Relaxed surfaces of PaPdSnGa4 (P4/mmm)

Miller indices refer to the conventional cell with roughly a = 4.5 Å, c = 6.9 Å. A slab's termination, or an adsorbate's site, needn't be the most stable one. Unless it was free, the lattice is the bulk crystal's, which may come from another functional.

A (112) slab (16 Ga, 4 Pa, 4 Pd and 4 Sn atoms), relaxed in RPBE:
28
Lattice="6.4032 0 0 0 9.4894 0 0 0 23.0855" pbc="T T F"
Ga 1.483 2.486 7.688
Ga 4.92 2.486 7.688
Sn 3.202 5.211 7.788
Ga 1.572 7.91 8.031
Ga 4.831 7.91 8.031
Pa 0 5.192 8.119
Pd 3.202 0.555 8.206
Ga 1.529 0.302 10.123
Ga 4.874 0.302 10.123
Sn 0 3.042 10.37
Pa 3.202 2.967 10.363
Pd 0 7.705 10.444
Ga 1.706 5.733 10.504
Ga 4.697 5.733 10.504
Pd 3.202 5.641 12.642
Ga 1.496 7.613 12.582
Ga 4.908 7.613 12.582
Sn 3.202 0.814 12.715
Pa 0 0.889 12.723
Ga 1.672 3.554 12.963
Ga 4.731 3.554 12.963
Pd 0 3.302 14.879
Pa 3.202 8.154 14.966
Ga 1.629 5.436 15.054
Ga 4.774 5.436 15.054
Sn 0 8.135 15.298
Ga 1.718 1.371 15.397
Ga 4.685 1.371 15.397

A (112) slab with CO added as an adsorbate (1 C, 16 Ga, 1 O, 4 Pa, 4 Pd and 4 Sn atoms), relaxed in RPBE with the first 14 atoms held:
30
Lattice="6.4032 0 0 0 9.4894 0 0 0 23.0855" pbc="T T F"
Ga 1.483 2.486 6.438
Ga 4.92 2.486 6.438
Sn 3.202 5.211 6.538
Ga 1.572 7.91 6.781
Ga 4.831 7.91 6.781
Pa 0 5.192 6.869
Pd 3.202 0.555 6.956
Ga 1.529 0.302 8.873
Ga 4.874 0.302 8.873
Sn 0 3.042 9.12
Pa 3.202 2.967 9.113
Pd 0 7.705 9.194
Ga 1.706 5.733 9.254
Ga 4.697 5.733 9.254
Ga 1.507 7.621 11.329
Ga 4.9 7.62 11.331
Pd 3.202 5.637 11.398
Sn 3.201 0.794 11.459
Pa 0 0.881 11.462
Ga 1.678 3.531 11.705
Ga 4.724 3.528 11.703
Pd 6.402 3.313 13.612
Ga 1.571 5.456 13.767
Ga 4.826 5.453 13.752
Pa 3.206 8.086 13.79
Sn 0.002 8.157 14.072
Ga 1.732 1.403 14.15
Ga 4.67 1.402 14.151
C 3.287 6.768 15.858
O 3.315 6.262 16.908

A (112) slab with CO added as an adsorbate (1 C, 16 Ga, 1 O, 4 Pa, 4 Pd and 4 Sn atoms), relaxed in RPBE with the first 14 atoms held:
30
Lattice="6.4032 0 0 0 9.4894 0 0 0 23.0855" pbc="T T F"
Ga 1.483 2.486 6.438
Ga 4.92 2.486 6.438
Sn 3.202 5.211 6.538
Ga 1.572 7.91 6.781
Ga 4.831 7.91 6.781
Pa 0 5.192 6.869
Pd 3.202 0.555 6.956
Ga 1.529 0.302 8.873
Ga 4.874 0.302 8.873
Sn 0 3.042 9.12
Pa 3.202 2.967 9.113
Pd 0 7.705 9.194
Ga 1.706 5.733 9.254
Ga 4.697 5.733 9.254
Ga 1.511 7.636 11.337
Ga 4.892 7.636 11.337
Pd 3.202 5.663 11.384
Sn 3.202 0.81 11.472
Pa 0 0.91 11.483
Ga 1.672 3.587 11.677
Ga 4.731 3.587 11.677
Pd 0 3.473 13.6
Ga 1.613 5.51 13.776
Ga 4.79 5.51 13.776
Pa 3.202 8.237 13.913
Sn 0 8.171 13.985
Ga 1.537 1.517 14.167
Ga 4.866 1.517 14.167
C 3.202 0.851 15.071
O 3.202 9.203 15.841
